Relaxed surfaces of IrEr6Rb7S14 (R-3)

Miller indices refer to the conventional cell with roughly a = 10.4 Å, c = 23.0 Å. A slab's termination, or an adsorbate's site, needn't be the most stable one. Unless it was free, the lattice is the bulk crystal's, which may come from another functional.

A (3-1-24) slab (24 Er, 4 Ir, 28 Rb and 56 S atoms), relaxed in r2SCAN:
112
Lattice="9.7336 0 0 -1.5236 25.3039 0 0 0 25.628" pbc="T T F"
Rb 6.555 0.713 8.02
Rb 4.935 4.349 8.031
Rb 3.3 7.972 7.965
S 3.249 1.41 8.088
S 0.047 8.708 8.095
Rb 1.721 11.688 8.055
S 8.146 12.373 8.099
Rb 0.111 15.277 8.094
Rb 8.274 18.767 8.103
Rb 6.638 22.37 8.131
S 1.664 5.036 8.184
S 3.369 23.114 8.163
S 6.341 16.073 8.323
S 4.932 19.244 8.25
S 8.131 3.605 8.604
Er 9.043 6.189 8.633
S 6.495 7.25 8.626
Er 7.416 9.835 8.604
S 4.875 10.861 8.631
S 3.328 14.663 8.647
S 1.866 17.989 8.636
Er 2.641 20.6 8.636
S 0.099 21.649 8.6
Er 0.897 2.491 8.682
Er 5.785 13.48 8.665
Er 0.95 24.243 8.674
Ir 4.169 17.022 8.789
S 8.145 25.243 8.848
S 4.204 17.049 11.099
Rb 4.202 1.759 11.228
S 9.009 6.168 11.236
S 7.405 9.79 11.199
Rb 5.817 19.968 11.245
S 2.587 20.665 11.225
Ir 0.033 0.004 11.345
S 0.878 2.337 11.26
Er 8.126 3.554 11.342
Rb 2.486 5.371 11.304
Rb 0.908 9.044 11.253
Rb -0.727 12.68 11.26
S 5.785 13.389 11.256
Er 3.264 14.494 11.32
Er 1.691 18.057 11.307
Rb 4.167 23.559 11.296
S 0.801 24.351 11.257
Er 6.444 7.225 11.381
Er 4.855 10.791 11.395
Rb 7.364 16.303 11.373
Er 0.041 21.704 11.351
S 7.479 0.945 11.493
S 5.654 4.645 11.54
S 2.418 11.914 11.541
S 0.789 15.532 11.546
S -0.794 19.145 11.537
S 7.392 22.985 11.488
S 4.003 8.262 11.786
S 0.102 0.06 13.842
S 8.185 3.677 14.088
S 6.36 7.377 14.135
S 4.923 10.64 14.14
S 3.375 14.481 14.091
S 1.793 18.093 14.082
S 0.163 21.712 14.087
Er 7.394 1.096 14.247
Er 7.46 22.835 14.233
Rb 1.619 2.95 14.324
Er 5.713 4.767 14.286
Ir 4.072 8.318 14.283
Rb 8.148 10.066 14.332
Er 2.54 11.921 14.277
Er 0.89 15.569 14.321
Rb 4.951 17.322 14.255
Er -0.682 19.132 14.308
S 4.83 2.154 14.392
S 3.227 5.984 14.368
Rb -0.097 6.562 14.4
S 1.781 9.274 14.371
S -0.005 12.961 14.403
Rb 6.498 13.658 14.383
S 6.53 20.236 14.372
Rb 3.309 20.945 14.368
S 4.91 23.836 14.429
Rb 1.673 24.582 14.375
S 8.112 16.577 14.529
S 4.17 8.383 16.78
Ir 8.146 16.604 16.839
Er 3.208 5.831 16.947
S 7.344 1.071 17.002
Er 4.796 2.132 16.995
S 5.708 4.717 17.024
Er 1.632 9.382 16.954
S 2.482 11.976 17.028
Er -0.059 13.025 16.992
S 0.716 15.636 16.992
S -0.747 18.963 16.981
Er 6.53 20.146 16.963
S 7.44 22.764 16.997
Er 4.899 23.791 17.024
S 5.974 17.552 17.305
S 2.441 3.286 17.444
S 7.383 14.381 17.378
S 0.856 6.912 17.54
S 8.946 10.511 17.465
Rb 5.677 11.256 17.497
Rb 4.041 14.859 17.525
Rb 2.471 18.349 17.534
S 4.169 21.252 17.529
S 2.534 24.918 17.533
Rb 8.903 3.972 17.597
Rb 7.283 7.608 17.608
Rb 0.861 21.937 17.573
Rb 0.805 0.349 17.663

A (2-1-13) slab (18 Er, 3 Ir, 21 Rb and 42 S atoms), relaxed in r2SCAN with the first 31 atoms held:
84
Lattice="9.7336 0 0 4.105 17.2348 0 0 0 28.7723" pbc="T T F"
S 4.873 3.109 12.144
Rb 8.195 2.299 12.19
S 1.732 1.692 12.266
Ir 2.581 4.022 12.47
S 3.431 6.352 12.675
S 10.024 4.935 12.797
Rb 6.701 5.745 12.751
Er 10.737 7.543 13.066
S 11.595 10.144 13.304
Rb 5.026 9.283 13.422
S 8.226 8.554 13.491
Er 9.07 11.137 13.75
Rb 3.462 12.939 13.934
S 10.003 13.693 13.893
S 6.587 12.079 14.326
Er 7.489 14.657 14.343
S 4.257 0.011 14.559
Rb 11.553 16.488 14.629
S 5.011 15.731 14.698
Er 1.779 1.085 14.914
S 2.681 3.663 14.931
Rb 5.806 2.803 15.323
S 8.999 2.049 15.364
Er 9.932 4.605 15.507
Rb 4.242 6.459 15.835
S 10.775 7.188 15.766
S 7.407 5.598 15.953
Er 8.264 8.199 16.191
Rb 2.566 9.997 16.506
S 8.978 10.807 16.46
S 5.837 9.39 16.582
Rb 6.758 15.429 8.134
S 12.116 11.772 8.229
S 13.004 15.967 8.399
S 9.827 14.82 8.485
Rb 0.917 1.744 8.824
Ir 11.886 13.87 8.847
S 7.421 2.517 8.994
Er 10.778 17.231 9.029
S 4.101 0.941 9.143
Rb 9.092 5.327 9.317
S 5.81 5.975 9.463
Er 4.991 3.48 9.604
Rb 7.525 8.831 9.905
S 2.455 4.39 10.007
Er 3.465 6.95 10.18
S 10.697 8.004 10.346
S 4.322 9.431 10.346
Rb 5.845 12.287 10.464
Er 11.624 10.535 10.594
S 9.039 11.547 11.034
S 12.454 13.174 10.966
Er 9.904 14.082 11.136
Rb 4.241 16.033 11.485
S 7.357 15.109 11.624
S 10.73 16.734 11.575
Er 4.099 0.467 11.838
Ir 6.691 11.708 16.797
S 4.411 12.654 17.025
Rb 10.793 13.39 17.046
S 7.569 14.03 17.036
Er 5.211 15.283 17.305
S 1.846 0.624 17.701
S 12.354 16.19 17.715
Rb 9.109 17.011 17.715
Er 8.929 1.663 18.165
Rb 3.342 3.515 18.244
S 9.882 4.168 18.309
S 6.481 2.656 18.438
Er 7.344 5.166 18.488
S 8.284 7.695 18.93
S 4.971 6.236 19.065
Er 5.803 8.748 19.066
Rb 1.726 6.891 19.272
S 6.794 11.295 19.29
Er 4.308 12.222 19.554
S 3.439 9.773 19.755
Rb 9.912 10.392 19.839
S 5.319 14.764 20.081
Er 12.676 15.674 20.188
Rb 8.328 13.823 20.305
S 11.595 13.314 20.359
S 8.786 0.885 20.792
Rb 2.097 0.65 21.008

A (10-11) slab (24 Er, 4 Ir, 28 Rb and 56 S atoms), relaxed in r2SCAN:
112
Lattice="9.7336 0 0 -1.5236 17.6513 0 0 0 32.7568" pbc="T T F"
Rb -0.371 5.706 7.631
S 2.636 4.984 8.36
S 6.848 13.92 8.371
S 7.169 3.026 8.592
Rb 4.78 11.352 8.573
S 1.428 11.672 8.563
Rb 0.846 2.218 8.835
Er 4.71 3.7 9.155
Er -0.95 12.503 9.161
Rb 0.906 16.253 9.92
Er 6.597 0.723 10.027
S 3.905 1.481 10.012
S 3.287 8.493 9.951
Er 0.895 9.559 10.047
S 7.929 10.3 10.024
S 7.464 17.347 10.001
Rb 6.394 7.601 10.3
S -0.05 7.079 10.685
Er 2.478 6.102 10.845
Er 6.615 14.918 10.812
S 4.127 15.98 10.755
S 4.922 4.809 11.414
Rb 2.69 13.105 11.371
S -0.682 13.603 11.43
Rb 8.284 4.246 11.513
S 1.812 3.591 11.964
S 5.924 12.427 11.959
Ir 4.083 2.606 12.209
Ir 8.172 11.418 12.223
S 6.387 1.698 12.42
S 0.745 10.511 12.443
Rb 4.121 9.848 12.747
Rb 0.059 0.964 12.796
S 3.259 0.469 13.127
S 7.328 9.28 13.152
Er 0.011 8.036 13.39
Er 4.159 16.845 13.361
S 2.509 6.994 13.453
S 6.652 15.814 13.48
Rb 0.139 15.299 13.934
Rb 5.733 6.466 13.986
S 8.897 5.681 14.412
S 3.283 14.503 14.395
S 4.196 3.522 14.506
Er 1.709 4.609 14.488
S 8.305 12.334 14.519
Er 5.833 13.436 14.475
Rb 7.347 2.951 15.274
Rb 1.719 11.791 15.273
Er 3.309 1.253 15.724
S 0.803 2.316 15.677
S 4.901 11.145 15.667
Er 7.386 10.089 15.754
S 5.781 0.131 15.915
S 0.137 8.949 15.919
Rb 3.339 8.354 16.372
Rb 7.452 17.151 16.385
S 6.534 7.723 16.842
S 0.921 16.556 16.838
Er 9.006 6.601 17.033
Er 3.405 15.416 17.002
S 1.778 5.538 17.08
S 5.89 14.36 17.09
Rb 4.968 4.903 17.483
Rb -0.661 13.714 17.484
S 2.486 13.171 18.238
S 3.418 2.173 18.345
Er 0.872 3.245 18.269
S 8.119 4.332 18.251
Er 4.958 12.069 18.282
S 7.508 11.002 18.362
Rb 6.582 1.388 18.771
Rb 0.918 10.206 18.822
S 0.072 0.86 19.304
S 4.14 9.691 19.276
Er 6.632 8.66 19.396
Er 1.046 17.469 19.367
S 9.056 7.385 19.63
S 3.464 16.225 19.605
Rb 2.522 6.89 19.961
Rb 6.67 15.657 20.01
S 5.928 6.156 20.337
S 0.313 14.995 20.314
Ir 8.232 5.248 20.547
Ir 2.619 14.087 20.533
S 0.769 4.263 20.793
S 4.868 13.079 20.798
Rb 4.031 3.608 21.244
S 7.393 3.045 21.342
S 1.74 11.903 21.327
Rb 8.102 12.4 21.386
Er 0.103 1.752 21.912
Er 4.177 10.587 21.945
S 6.664 9.526 22.002
S 2.631 0.775 22.072
Rb 5.921 0.253 22.457
S 8.41 6.373 22.745
Er 5.718 7.131 22.73
S 2.862 15.205 22.733
Er 0.162 15.946 22.71
S 3.327 8.159 22.755
Rb 0.152 9.252 22.837
S 7.504 17.012 22.806
Er 7.605 4.154 23.602
Er 2.008 13.003 23.596
Rb 1.735 5.636 23.921
S 5.146 4.828 24.165
S -0.37 13.834 24.194
Rb 6.012 14.153 24.184
S -0.055 2.87 24.397
S 3.943 11.586 24.386
Rb 2.952 2.148 25.125

A (3-1-27) slab (30 Er, 5 Ir, 35 Rb and 70 S atoms), relaxed in r2SCAN with the first 47 atoms held:
140
Lattice="17.7169 0 0 -3.9294 17.2757 0 0 0 27.7102" pbc="T T F"
S 7.182 5.881 11.739
S 1.092 10.572 11.74
S -2.07 13.263 11.749
S 12.581 15.727 11.727
S 13.382 0.895 11.767
S 3.881 8.313 11.764
Rb 10.257 6.613 12.626
Rb 4.174 11.444 12.644
Rb -2.049 16.436 12.586
Rb 16.461 1.598 12.654
Rb 13.326 4.036 12.722
Rb 7.103 9.028 12.663
Rb 1.02 13.859 12.681
S 1.823 2.301 13.541
S 7.395 12.158 13.543
S 16.412 4.744 13.58
S 13.346 7.209 13.558
S 10.184 9.9 13.567
S 4.095 14.591 13.568
Er 1.403 4.995 13.812
Er -1.641 7.439 13.798
Er 12.901 9.907 13.847
Ir 9.858 12.352 13.836
Er 6.815 14.798 13.826
S 0.938 17 13.775
Er 4.525 2.433 13.861
S 1.061 7.704 13.898
Er 3.641 17.265 13.875
S 10.299 0.22 14.114
S 7.234 2.684 14.092
S 4.105 5.128 14.132
S -2.095 10.113 14.105
S 12.321 12.546 14.13
S 9.532 14.804 14.106
Rb 13.389 0.815 15.047
Rb 10.32 3.393 14.951
Rb 7.184 5.831 15.019
Rb 0.98 10.846 14.992
Rb -2.174 13.26 15.029
Rb 12.614 15.677 15.009
Rb 4.049 8.268 15.087
S 16.464 1.548 15.934
S 10.263 6.534 15.906
S 7.135 8.977 15.946
S 4.069 11.441 15.924
S 0.907 14.133 15.933
S -1.882 16.391 15.909
Rb 10.594 13.331 7.522
Rb 2.066 5.812 7.779
S 4.995 6.218 8.807
S -1.207 11.188 8.813
S 13.378 13.675 8.828
S 10.302 16.137 8.821
S 11.066 1.587 8.926
S 8.341 3.758 8.907
S 1.793 8.591 9.058
S -2.059 16.473 9.236
Er 13.71 1.55 9.297
S 16.435 1.718 9.283
Er 7.721 6.335 9.266
Er 4.52 8.853 9.325
S 7.225 9.01 9.342
Er 1.432 11.283 9.284
S 4.109 11.471 9.251
Er -1.613 13.798 9.259
Er 12.997 16.35 9.266
S 1.041 13.957 9.371
Rb 5.094 0.018 9.515
S 13.137 4.148 9.537
S 10.397 6.353 9.452
Ir 10.703 3.935 9.557
Rb 13.54 7.393 9.736
Rb 4.202 14.776 9.77
Rb 1.854 2.37 10.103
Rb 16.335 4.871 10.138
Rb 7.188 12.218 10.093
Rb 10.344 9.627 10.152
S 7.928 0.46 11.235
S 4.862 2.948 11.226
S 1.739 5.664 11.172
S -1.027 7.909 11.21
S 13.351 10.352 11.218
S 7.157 15.304 11.216
Er 7.599 3.138 11.341
Er -1.657 10.526 11.343
Er 10.62 0.723 11.357
Er 4.474 5.627 11.387
S 10.201 12.759 11.432
Er 12.92 13.006 11.415
Er 9.83 15.485 11.412
Ir 1.43 8.131 11.461
S 10.278 3.41 11.758
S 13.349 4.005 16.009
Er 1.502 1.772 16.187
Er 16.026 4.264 16.232
Er 12.971 6.739 16.205
Er 9.887 9.244 16.179
Er 6.829 11.695 16.163
Er 3.633 14.191 16.22
Ir 0.57 16.562 16.232
S 9.508 11.933 16.356
S 12.535 9.375 16.546
S 3.01 16.766 16.545
S 4.181 1.743 16.551
S 1.042 4.445 16.567
S 15.676 6.92 16.591
S 6.348 14.322 16.597
Rb 1.061 7.674 17.214
Rb 9.453 15.087 17.327
Rb 10.166 0.21 17.408
Rb 7.321 2.576 17.381
Rb 4.17 5.041 17.383
Rb -2.142 10.104 17.444
Rb 12.558 12.519 17.424
S 10.549 3.292 18.235
Ir 12.941 3.477 18.224
S 13.276 1.062 18.306
S 0.951 10.726 18.335
Er -2.473 15.842 18.349
Er 15.94 1.02 18.38
S 7.181 5.7 18.442
Er 9.852 5.907 18.356
Er 6.738 8.362 18.413
Er 3.608 10.865 18.385
Er 0.539 13.404 18.37
S 12.518 15.694 18.395
S 4.068 8.211 18.478
S -2.123 13.23 18.455
S 12.496 5.829 18.734
S 0.205 16.05 18.675
S 15.371 3.657 18.841
S 0.975 1.215 18.928
S 9.402 8.524 18.865
S 6.342 11.051 18.916
S 3.165 13.473 18.889
Rb 0.58 4.157 19.741
Rb 9.411 11.438 19.665
Rb 4.105 1.544 19.759
Rb 15.116 6.685 19.839
Rb 5.95 14.078 19.845
